Relaxed structures: amorphous La64Hf16Al12Si8 oxynitride with 45% N

A learned potential made each cell by melting and quenching, and DFT then relaxed it at 0 K.

A cell of the glass, with its volume free (Al5Hf7La27N26O31Si4), relaxed in r2SCAN+rVV10:
100
Lattice="11.749 0 0 0 11.749 0 0 0 11.749" pbc="T T T"
O 3.349 0.748 0.031
Hf 10.536 6.161 0.004
O 6.312 2.598 0.239
O 9.789 4.179 0.227
La 3.954 3.024 0.263
La 1.131 0.569 0.845
La 7.997 8.369 1.074
O 0.487 2.867 1.216
O 2.6 7.669 1.32
La 5.85 11.55 1.433
O 2.902 4.674 1.455
O 8.158 0.583 1.606
La 0.351 8.669 1.591
O 5.579 8.639 1.705
N 11.438 6.322 1.832
La 10.011 2.673 2.045
O 1.729 10.531 1.971
La 4.541 6.206 2.089
O 9.867 9.136 2.336
O 4.555 1.694 2.483
O 11.09 0.655 2.692
La 3.367 9.319 2.846
La 6.695 2.698 2.924
La 1.037 4.647 2.933
N 5.949 4.821 3.433
N 7.584 7.246 3.396
Al 6.249 8.538 3.419
N 6.798 10.263 3.581
La 9.189 11.05 3.566
N 8.909 4.77 3.677
La 10.092 7.122 3.932
Si 7.405 5.612 3.988
N 11.161 3.109 4.137
O 2.789 5.767 4.153
O 1.336 8.603 4.154
Al 11.622 1.321 4.316
N 8.623 2.192 4.43
N 4.82 7.984 4.46
O 1.553 1.05 4.691
La 3.816 1.366 4.703
Si 9.611 3.593 4.784
N 6.126 1.166 4.855
O 3.504 10.651 4.984
Al 6.487 11.109 5.176
O 10.913 11.738 5.337
Hf 1.716 6.958 5.408
O 9.59 9.111 5.438
N 11.666 6.196 5.451
Si 7.623 1.541 5.641
La 4.724 5.394 5.714
N 7.212 5.738 5.711
La 1.258 10.489 5.711
N 8.152 11.665 5.99
Hf 4.312 9.035 6.117
La 7.431 8.118 6.285
N 9.63 3.923 6.462
O 4.416 3.07 6.596
N 5.859 10.193 6.7
Hf 9.857 10.628 6.792
N 2.364 8.51 6.962
N 7.402 2.39 7.147
N 2.413 5.749 7.153
N 4.842 7.297 7.329
Hf 7.928 4.862 7.409
La 11.518 5.034 7.512
Al 5.73 2.856 7.839
Si 3.158 7.159 7.835
O 8.472 9.577 7.94
N 11.643 10.261 7.867
Hf 9.496 2.443 8.087
O 2.147 0.623 8.214
La 2.614 2.9 8.183
O 7.896 6.764 8.221
N 11.679 2.432 8.344
La 7.1 11.467 8.259
O 9.712 0.339 8.435
O 6.126 4.542 8.433
Hf 0.199 0.322 8.93
N 9.235 4.185 9.055
N 4.963 1.892 9.228
La 1.052 8.784 9.347
N 3.164 7.45 9.532
La 9.361 8.121 9.523
La 5.58 6.743 9.554
O 7.961 1.83 9.917
La 3.749 11.509 9.852
N 0.052 5.729 10.153
O 2.326 3.632 10.347
O 1.391 10.844 10.293
Al 6.286 1.569 10.51
La 11.638 3.357 10.617
O 11.19 0.872 10.851
La 7.769 4.376 10.851
O 8.549 9.654 10.938
N 6.176 11.511 10.887
La 8.963 0.09 11.183
La 2.271 6.017 11.216
O 11.223 8.193 11.225
N 8.533 6.697 11.306
O 4.997 5.508 11.414

A cell of the glass, with its volume free (Al5Hf7La28N25O32Si3), relaxed in r2SCAN+rVV10:
100
Lattice="11.894 0 0 0 11.894 0 0 0 11.894" pbc="T T T"
O 10.443 2.48 0.043
O 7.921 6.553 0.214
N 1.206 1.367 0.264
Al 10.18 10.781 0.326
La 10.798 4.954 0.464
O 8.759 9.73 0.498
Hf 8.478 1.96 0.635
Si 5.195 0.195 0.775
O 5.802 10.511 0.924
O 11.739 7.196 1.032
N 6.499 1.273 1.184
O 9.343 0.26 1.342
N 11.727 10.525 1.308
O 2.047 8.733 1.357
La 2.396 2.947 1.592
O 8.507 3.526 1.825
Al 0.187 8.802 1.793
N 3.862 0.138 1.896
La 11.531 1.014 2.061
N 0.338 4.086 2.192
La 4.119 9.313 2.422
La 7.586 10.825 2.534
La 7.856 6.738 2.575
La 1.442 6.233 2.836
N 6.4 8.595 2.98
O 3.363 4.601 3.389
La 6.803 2.682 3.477
N 11.869 8.36 3.56
O 6.445 5.254 3.821
Hf 3.543 0.538 3.866
N 1.627 1.241 3.925
N 9.603 6.11 4.013
O 7.288 0.527 4.121
La 10.642 3.932 4.078
O 3.598 7.431 4.068
O 10.646 1.002 4.271
Hf 4.59 5.755 4.341
N 3.535 10.539 4.634
O 4.558 2.082 4.718
La 0.985 10.058 4.669
O 8.475 3.226 4.835
N 0.546 5.733 4.891
Hf 11.065 7.207 5.045
Al 0.25 1.104 5.15
La 2.408 3.45 5.51
La 5.587 8.99 5.455
La 8.15 5.425 5.842
O 7.533 10.053 5.828
La 8.821 0.284 5.893
O 0.127 2.687 6.049
O 3.991 5.23 6.143
O 0.521 8.517 6.371
O 6.627 7.162 6.514
N 0.465 11.709 6.469
La 2.156 6.875 6.779
O 9.771 7.325 6.76
La 5.581 2.116 7.052
O 9.974 4.482 7.184
La 2.984 10.691 7.237
O 6.699 4.194 7.26
N 2.777 2.006 7.376
Al 11.561 3.777 7.443
N 4.062 8.553 7.484
La 8.208 8.8 7.646
N 7.798 1.389 7.654
Hf 0.94 1.342 7.815
N 0.939 5.067 7.751
O 9.516 10.692 7.844
La 5.471 5.923 8.293
N 4.689 11.788 8.295
La 10.893 6.323 8.712
La 11.71 10.196 8.681
N 11.442 2.556 8.848
La 8.431 3.43 8.751
Si 3.533 8.416 9.14
N 4.561 3.018 9.255
Hf 3.585 1.235 9.372
N 3.203 6.709 9.412
N 2.127 9.4 9.422
La 8.42 0.084 9.492
N 1.55 0.431 9.504
O 7.788 7.367 9.612
La 2.313 4.453 9.659
O 6.912 10.291 9.71
O 11.324 8.249 9.77
Al 5.203 10.811 9.781
N 6.733 4.952 10.098
O 4.675 9.098 10.219
O 9.409 5.31 10.278
Hf 11.674 1.468 10.633
Si 7.935 5.998 10.554
N 10.646 11.594 10.607
O 7.86 2.156 10.663
O 0.441 5.473 10.706
N 4.556 0.243 11.05
La 1.32 7.632 11.021
La 5.577 3.301 11.257
La 6.928 8.764 11.485
La 2.07 11.158 11.769
O 3.419 4.053 11.864

A cell of the glass, with its volume free (Al6Hf7La28N26O32Si3), relaxed in r2SCAN+rVV10:
102
Lattice="11.8045 0 0 0 11.8045 0 0 0 11.8045" pbc="T T T"
N 3.66 0.277 0.041
O 0.336 4.239 0.147
Al 7.22 3.702 0.25
N 2.509 8.701 0.651
Al 2.13 4.696 0.806
Hf 0.556 9.376 0.824
N 2.755 2.949 0.935
Hf 3.761 7.067 0.89
N 6.15 10.605 0.863
O 6.373 2.271 0.964
O 10.522 6.176 1.031
N 0.896 11.328 0.967
N 7.825 7.979 1.176
La 0.407 1.975 1.406
Si 11.38 4.888 1.508
N 9.417 0.926 1.648
N 6.98 4.947 1.613
La 3.662 10.576 1.944
O 1.021 5.352 2.236
Hf 6.551 9.157 2.201
La 4.806 3.484 2.318
N 10.669 3.676 2.401
N 3.536 5.566 2.372
La 7.198 0.54 2.49
O 4.753 8.223 2.46
O 11.635 8.993 2.65
La 9.545 7.645 2.66
O 8.51 10.085 2.905
La 10.542 11.277 3.129
La 8.423 3.946 3.249
O 1.818 3.026 3.608
Al 2.428 4.73 3.655
O 6.512 2.456 3.802
N 5.986 10.594 3.907
La 1.759 8.027 4.128
O 2.635 10.404 4.074
La 5.282 6.511 4.234
O 9.769 5.842 4.346
N 7.673 7.898 4.414
N 11.58 1.088 4.574
La 11.435 3.689 4.642
N 4.066 4.328 4.818
La 1.986 1.048 4.925
Hf 7.648 9.921 4.874
O 1.457 5.454 5.035
O 7.199 5.169 5.252
Al 8.426 6.47 5.339
N 3.743 7.828 5.561
N 9.149 11.24 5.582
La 4.492 10.082 5.712
N 9.593 2.885 5.905
O 0.426 8.442 5.865
La 6.044 3.249 5.967
Hf 10.413 0.935 6.284
Hf 2.822 4.416 6.501
O 1.626 2.834 6.728
O 6.732 9.759 6.692
O 3.025 11.675 6.682
O 9.06 6.997 6.904
La 10.17 9.311 6.877
La 11.695 6.225 7.028
Al 3.802 7.164 7.299
N 11.58 11.193 7.367
La 1.627 9.928 7.499
O 4.252 3.514 7.599
O 7.016 2.003 7.744
O 5.335 6.359 7.724
N 2.435 5.988 7.865
La 8.903 3.489 8.028
La 7.411 11.543 8.167
La 7.112 7.738 8.281
La 3.418 1.465 8.434
O 10.361 1.713 8.366
O 3.623 8.566 8.435
O 11.766 7.884 8.616
N 10.812 4.942 8.769
O 9.265 10.021 8.797
O 5.056 11.689 8.937
O 6.683 9.667 9.626
La 0.146 3.152 9.686
La 4.558 4.898 9.72
La 10.914 11.504 9.666
La 1.918 7.441 9.853
O 1.734 10.349 9.963
N 8.222 7.157 10.239
La 4.576 9.715 10.338
N 1.772 1.488 10.409
N 4.367 2.603 10.372
La 10.37 6.694 10.4
N 8.513 0.303 10.716
O 6.685 4.651 10.672
La 5.99 0.901 10.948
O 10.857 1.623 11.241
N 5.199 7.31 11.247
La 8.371 9.672 11.223
Al 1.949 11.618 11.206
N 2.716 5.816 11.299
Si 3.168 1.977 11.403
O 10.861 9.041 11.37
O 8.697 2.955 11.548
Si 9.281 1.418 11.782
Hf 6.985 6.515 11.778

A cell of the glass, with its volume free (Al5Hf7La27N26O31Si4), relaxed in r2SCAN+rVV10:
100
Lattice="11.7491 0 0 0 11.7491 0 0 0 11.7491" pbc="T T T"
La 3.065 1.635 0.034
N 10.808 0.698 0.262
O 4.088 4.107 0.33
O 10.436 5.445 0.485
N 3.679 7.732 0.556
Al 5.697 11.32 0.593
O 8.246 2.69 0.927
La 10.732 3.182 0.859
Hf 2.61 6.188 1.206
N 3.998 11.463 1.181
O 1.175 2.214 1.352
La 8.679 6.443 1.399
N 9.08 8.777 1.525
La 2.465 9.594 1.561
N 6.996 11.224 1.906
Hf 0.111 0.389 2.028
Si 4.483 4 1.979
N 6.177 4.189 2.041
N 0.143 10.168 2.019
N 1.157 7.222 2.163
Si 7.52 3.208 2.33
O 4.05 2.446 2.373
Al 7.658 9.595 2.439
O 6.369 8.304 2.724
N 3.413 5.009 2.834
O 11.622 4.049 3.002
O 8.607 4.254 3
O 1.914 0.518 3.244
La 5.002 0.502 3.225
N 10.48 0.832 3.425
O 7.259 1.975 3.381
Hf 0.115 6.007 3.352
La 10.534 9.078 3.44
La 1.853 2.833 3.518
O 10.027 6.688 3.671
Hf 8.6 0.489 3.959
N 3.285 9.743 3.966
N 8.509 10.169 4.092
Hf 4.98 8.738 4.245
La 6.808 5.61 4.268
Al 2.444 11.271 4.582
La 10.035 3.626 4.89
N 1.021 6.015 5.157
O 5.409 4.273 5.262
La 3.317 5.282 5.391
O 0.918 10.83 5.437
O 7.169 7.711 5.498
Al 7.634 9.452 5.503
N 5.891 10.168 5.473
N 3.732 0.379 5.616
N 0.502 2.412 5.571
N 4.158 7.455 5.602
Hf 11.294 0.69 5.689
La 1.808 8.434 5.672
N 9.201 1.294 5.8
O 8.176 4.788 5.963
Si 5.034 11.345 6.437
O 11.127 7.472 6.821
Al 0.282 5.916 6.85
La 8.898 6.822 6.906
O 8.679 9.508 6.949
O 6.146 0.761 6.977
O 10.784 4.621 7.018
La 5.666 3.124 7.176
O 3.484 3.787 7.281
La 5.291 8.324 7.589
La 8.648 0 7.809
N 11.344 0.464 7.751
La 1.135 3.033 7.757
La 2.224 11.448 7.825
N 1.662 9.218 7.851
N 4.562 10.59 7.921
La 11.037 9.455 8.158
N 1.415 5.53 8.269
La 9.143 3.37 8.376
O 7.179 7.269 8.654
O 6.838 4.564 8.911
O 9.114 5.657 9.132
La 5.504 0.453 9.428
O 7.716 1.601 9.393
O 4.354 7.144 9.394
La 3.428 4.95 9.505
O 4.733 2.721 9.554
Si 7.528 5.954 9.57
N 1.736 1.216 9.7
N 9.848 11.008 9.801
Hf 11.434 0.948 9.93
N 10.85 2.967 9.865
O 11.38 7.971 9.937
La 2.126 8.117 9.917
La 11.4 5.653 10.082
O 6.168 10.375 10.902
O 1.814 5.677 11.145
O 1.442 9.855 11.124
La 6.342 3.524 11.162
N 7.167 6.05 11.2
La 5.715 8.005 11.358
La 8.457 0.359 11.583
O 5.908 1.233 11.65
La 10.89 9.598 11.652

A cell of the glass, with its volume free (Al5Hf7La29N26O32Si3), relaxed in r2SCAN+rVV10:
102
Lattice="11.818 0 0 0 11.818 0 0 0 11.818" pbc="T T T"
O 5.611 4.695 0.309
N 6.824 10.789 0.326
O 9.049 1.317 0.527
N 3.038 2.175 0.484
O 9.399 5.85 0.547
O 1.839 10.818 0.605
La 9.388 10.52 0.777
N 0.831 5.226 0.944
N 3.103 6.794 1.239
Hf 7.295 0.992 1.314
Hf 5.018 6.477 1.317
La 7.883 7.384 1.311
O 0.138 2.178 1.754
La 11.294 6.908 1.802
La 2.918 9.071 1.904
La 4.948 3.078 2.241
O 9.649 8.734 2.207
N 4.197 11.218 2.205
N 5.513 8.331 2.317
La 1.889 0.859 2.375
Hf 6.006 10.328 2.492
N 7.331 2.569 2.65
La 10.04 1.697 2.776
N 7.937 11.458 2.807
La 2.247 4.986 2.859
O 11.145 11.519 3.143
N 5.023 5.318 3.193
O 7.937 6.826 3.597
N 1.355 9.845 3.742
N 2.944 2.709 3.77
N 0.738 6.529 3.784
O 10.145 3.682 4.21
La 7.73 4.58 4.171
La 8.905 9.252 4.417
Si 0.233 10.962 4.424
La 5.701 7.506 4.549
N 5.833 10.504 4.613
Hf 1.597 8.09 4.747
O 3.54 8.354 4.704
La 7.077 0.822 4.817
N 1.221 0.438 5.034
La 3.563 10.846 4.951
O 6.294 2.999 5.335
O 9.667 1.394 5.457
Hf 1.82 2.354 5.455
Si 10.267 2.934 5.677
La 4.444 4.316 5.743
N 10.987 10.329 5.655
O 2.093 4.63 5.924
La 11.611 5.614 5.936
O 9.997 7.573 5.889
O 7.31 8.477 5.976
O 6.636 5.654 6.118
O 8.313 11.09 6.196
N 11.766 2.945 6.415
Al 9.936 11.669 6.396
O 9.207 3.827 6.597
N 0.867 7.892 6.563
Al 11.066 8.747 6.762
N 3.155 1.97 6.946
La 6.457 10.133 7.257
O 5.964 1.048 7.426
La 8.226 6.947 7.357
N 3.834 11.155 7.379
Si 4.317 0.966 7.741
La 6.943 3.608 7.698
La 1.249 0.249 7.986
O 10.471 0.061 8.075
La 2.014 4.085 8.313
N 4.735 4.378 8.29
O 11.807 5.591 8.323
O 3.725 8.233 8.379
N 10.565 8.755 8.533
La 10.363 2.739 8.712
O 6.752 8.221 8.716
La 1.478 7.598 8.783
Al 3.691 9.955 8.783
Al 9.941 10.382 9.132
O 0.881 2.171 9.292
O 8.171 10.608 9.292
O 4.299 1.282 9.39
O 8.277 5.544 9.353
La 5.025 6.592 9.425
N 8.071 2.555 9.461
N 2.011 10.27 9.494
La 6.886 0.658 9.822
O 5.165 10.315 9.752
N 2.582 5.589 10.153
La 10.238 6.524 10.171
O 10.455 3.943 10.599
Hf 6.831 9.184 10.604
La 4.315 3.432 10.654
O 10.824 10.814 10.655
Hf 0.779 9.936 11.019
O 8.722 8.632 11.267
La 8.22 3.903 11.364
N 5.977 7.54 11.448
N 0.784 7.934 11.446
La 3.997 0.037 11.591
La 0.687 3.209 11.654
Al 1.897 6.348 11.716
O 5.939 1.791 11.789

A cell of the glass, with its volume free (Al5Hf7La27N26O31Si4), relaxed in r2SCAN+rVV10:
100
Lattice="11.6766 0 0 0 11.6766 0 0 0 11.6766" pbc="T T T"
La 9.654 8.444 0.008
O 2.062 0.22 0.162
O 6.975 2.208 0.255
O 10.227 3.066 0.418
La 8.193 0.225 0.61
N 4.586 4.686 0.599
O 7.262 6.638 0.608
N 10.368 6.276 1.067
O 1.671 6.045 1.237
O 4.236 10.161 1.33
O 1.24 2.195 1.511
Si 2.437 1.045 1.63
N 3.986 1.762 1.68
La 6.366 9.034 1.65
Hf 5.772 5.714 1.842
La 0.162 10.753 1.931
O 10.109 0.617 1.977
N 4.511 7.27 2.207
O 8.661 8.496 2.172
La 2.776 4.016 2.276
N 7.872 4.424 2.288
N 6.646 11.499 2.31
Hf 8.756 6.318 2.353
La 6.259 2.525 2.578
Hf 0.164 6.555 2.643
La 10.318 2.885 2.752
O 0.453 4.423 2.921
N 0.139 8.655 2.906
N 2.299 11.52 2.854
La 2.827 8.913 3.05
Hf 4.669 11.615 3.092
O 5.261 4.562 3.485
N 10.109 6.206 3.92
O 7.116 6.943 3.933
La 9.776 8.589 4.316
N 4.604 9.941 4.434
N 5.388 1.276 4.489
N 1.728 6.748 4.548
O 2.824 3.977 4.719
O 11.312 2.23 4.909
O 8.653 2.671 4.852
La 4.02 5.989 4.885
La 7.507 4.859 4.991
La 0.651 4.51 5.214
La 7.444 0.449 5.363
O 1.973 9.838 5.502
O 8.169 9.892 5.466
La 6.289 8.527 5.733
Al 3.623 10.44 5.943
La 4.08 2.42 6.024
Hf 1.128 8.117 5.986
Al 9.941 2.344 6.069
La 0.612 0.268 6.163
N 10.874 8.421 6.521
O 3.116 0.294 6.654
N 5.875 3.944 6.67
N 9.817 0.693 6.869
O 1.534 2.383 7.041
N 5.02 6.688 6.981
O 8.254 5.532 7.213
O 10.844 3.49 7.282
O 4.485 9.657 7.297
N 1.219 5.069 7.63
O 8.509 2.803 7.749
La 9.229 9.837 7.727
N 1.998 7.784 7.803
N 7.318 0.162 7.888
Al 7.347 4.138 7.877
O 7.168 8.775 7.894
Si 0.784 3.471 8.008
La 10.325 6.341 8.037
Si 8.671 1.12 8.171
Hf 4.057 7.906 8.222
Hf 4.791 4.695 8.305
O 0.753 11.2 8.403
Si 1.741 6.29 8.674
N 3.904 2.92 8.808
La 2.574 0.971 8.939
Al 10.13 3.045 8.998
O 3.306 6.002 9.22
La 6.042 10.423 9.349
N 9.551 8.056 9.38
N 0.387 2.88 9.536
N 6.465 4.589 9.461
La 7.135 7.095 9.54
La 0.605 9.147 9.594
N 9.417 1.42 9.689
O 9.757 4.628 9.702
N 0.718 6.675 9.949
N 5.085 8.16 9.974
O 4.216 11.545 10.334
La 4.869 2.649 11.004
La 11.321 1.198 11.113
O 2.342 9.22 11.155
O 7.515 9.862 11.303
La 0.095 4.899 11.381
O 10.982 10.391 11.4
La 8.197 4.155 11.462
La 3.38 6.997 11.534
Al 3.331 10.617 11.57
